Relaxed crystal structures

LiFe(PO4)(OH) (P-1), relaxed in r2SCAN+U:
{"group": "P-1", "cell": {"a": 5.111, "b": 5.358, "c": 7.305, "alpha": 106.32, "beta": 109.22, "gamma": 97.92}, "sites": [["Li", "2i", 0.2532, 0.6068, 0.1747], ["Fe", "1a", 0, 0, 0], ["Fe", "1b", 0, 0, 0.5], ["H", "2i", 0.3574, 0.0676, 0.3451], ["P", "2i", 0.3239, 0.6357, 0.77], ["O", "2i", 0.1131, 0.6542, 0.8815], ["O", "2i", 0.1611, 0.9537, 0.2774], ["O", "2i", 0.2664, 0.7854, 0.6163], ["O", "2i", 0.3141, 0.34, 0.6651], ["O", "2i", 0.3674, 0.2447, 0.0667]]}

NaFe(PO4)(OH) (P-1), relaxed in r2SCAN+U:
{"group": "P-1", "cell": {"a": 5.334, "b": 5.472, "c": 7.334, "alpha": 104.54, "beta": 106.95, "gamma": 103.93}, "sites": [["Na", "2i", 0.3269, 0.645, 0.1927], ["Fe", "1a", 0, 0, 0], ["Fe", "1b", 0, 0, 0.5], ["H", "2i", 0.3301, 0.0706, 0.3351], ["P", "2i", 0.3111, 0.6741, 0.7653], ["O", "2i", 0.1013, 0.6772, 0.8721], ["O", "2i", 0.1318, 0.9637, 0.2732], ["O", "2i", 0.3115, 0.8703, 0.6455], ["O", "2i", 0.2524, 0.3878, 0.6266], ["O", "2i", 0.3924, 0.2398, 0.0714]]}

NaFe(TeO3)(OH)2 (Ima2), relaxed in r2SCAN+U:
{"group": "Ima2", "cell": {"a": 6.273, "b": 10.497, "c": 7.476}, "sites": [["Fe", "4a", 0, 0, 0], ["Na", "4b", 0.25, 0.2234, 0.3063], ["Te", "4b", 0.25, 0.7277, 0.1183], ["O", "4b", 0.25, 0.5736, 0.0009], ["O", "8c", 0.0162, 0.8063, 0.002], ["O", "4b", 0.25, 0.0085, 0.1736], ["O", "4b", 0.25, 0.0307, 0.8308], ["H", "4b", 0.25, 0.971, 0.2967], ["H", "4b", 0.25, 0.0066, 0.7031]]}

Na3FePtO5 (C2/m), relaxed in r2SCAN+U:
{"group": "C2/m", "cell": {"a": 16.49, "b": 3.106, "c": 8.917, "beta": 103.57}, "sites": [["Na", "2a", 0, 0, 0], ["Na", "2c", 0, 0, 0.5], ["Na", "4i", 0.5965, 0, 0.2761], ["Na", "4i", 0.2021, 0, 0.0962], ["Pt", "4i", 0.6027, 0, 0.7945], ["Fe", "4i", 0.1994, 0, 0.5883], ["O", "4i", 0.6045, 0, 0.0186], ["O", "4i", 0.1864, 0, 0.8181], ["O", "4i", 0.7866, 0, 0.6292], ["O", "4i", 0.3854, 0, 0.4396], ["O", "4i", 0.9793, 0, 0.2423]]}

Na2FePtO4(OH) (C2/m), relaxed in r2SCAN+U:
{"group": "C2/m", "cell": {"a": 15.581, "b": 3.083, "c": 9.261, "beta": 104.04}, "sites": [["Na", "2a", 0, 0, 0], ["Na", "2c", 0, 0, 0.5], ["Na", "4i", 0.5976, 0, 0.275], ["Pt", "4i", 0.6102, 0, 0.797], ["Fe", "4i", 0.2065, 0, 0.5985], ["O", "4i", 0.613, 0, 0.0185], ["O", "4i", 0.1969, 0, 0.8158], ["O", "4i", 0.7945, 0, 0.619], ["O", "4i", 0.3856, 0, 0.4215], ["O", "4i", 0.9786, 0, 0.2364], ["H", "4i", 0.6765, 0, 0.0629]]}
